Relaxed point defects in In2C3N6 (P63/mcm)

Each is one defect in a periodic cell, named by the atoms that it adds and removes. Nearby atoms may have rearranged, and its site needn't be the most stable one. Unless it was free, the lattice is the bulk crystal's, which may come from another functional.

One interstitial Ag atom (AgC18In12N36), relaxed in r2SCAN with the lattice free:
67
Lattice="0 0 9.8076 9.0683 5.2356 0 -9.0683 5.2356 0" pbc="T T T"
N -1.16 1.968 1.206
N -4.199 3.187 1.195
N 1.905 3.288 1.174
N -6.774 5.209 1.206
N -0.696 5.209 1.195
N 5.233 5.209 1.174
N 1.905 7.131 1.174
N -4.199 7.231 1.195
N -1.16 8.45 1.206
C -1.167 1.98 2.432
C -4.205 3.177 2.42
C 1.87 3.228 2.406
C -6.76 5.209 2.432
C -0.685 5.209 2.42
C 5.302 5.209 2.406
C -4.205 7.242 2.42
C 1.87 7.191 2.406
C -1.167 8.438 2.432
N -4.211 3.165 3.643
N 1.836 3.169 3.621
N -0.672 5.209 3.643
N 5.37 5.209 3.621
N 1.836 7.249 3.621
N -4.211 7.253 3.643
N -1.171 1.987 3.653
N -6.752 5.209 3.653
N -1.171 8.431 3.653
In -0.014 3.461 4.878
In -6.054 6.948 4.878
In -0.014 6.958 4.878
In 6.043 6.958 4.878
In -3.026 8.696 4.878
In 3.014 8.706 4.878
N 1.171 2.017 6.114
N -1.869 3.195 6.104
N 4.192 3.169 6.136
N -5.357 5.209 6.104
N 0.658 5.209 6.136
N 6.7 5.209 6.114
N -1.869 7.223 6.104
N 4.192 7.249 6.136
N 1.171 8.401 6.114
C 1.165 2.006 7.337
C -1.873 3.202 7.325
C -5.349 5.209 7.325
C 6.713 5.209 7.337
C -1.873 7.216 7.325
C 1.165 8.412 7.337
C 4.158 3.228 7.351
C 0.726 5.209 7.351
C 4.158 7.191 7.351
N 1.159 1.996 8.562
N -1.88 3.214 8.551
N 4.123 3.288 8.583
N -5.335 5.209 8.551
N 0.795 5.209 8.583
N 6.725 5.209 8.562
N 4.123 7.131 8.583
N -1.88 7.204 8.551
N 1.159 8.423 8.562
In -0.033 3.45 9.782
Ag 3.014 5.209 9.782
In -6.054 6.926 9.782
In -0.033 6.968 9.782
In 6.061 6.968 9.782
In -3.007 8.685 9.782
In 3.014 8.728 9.782
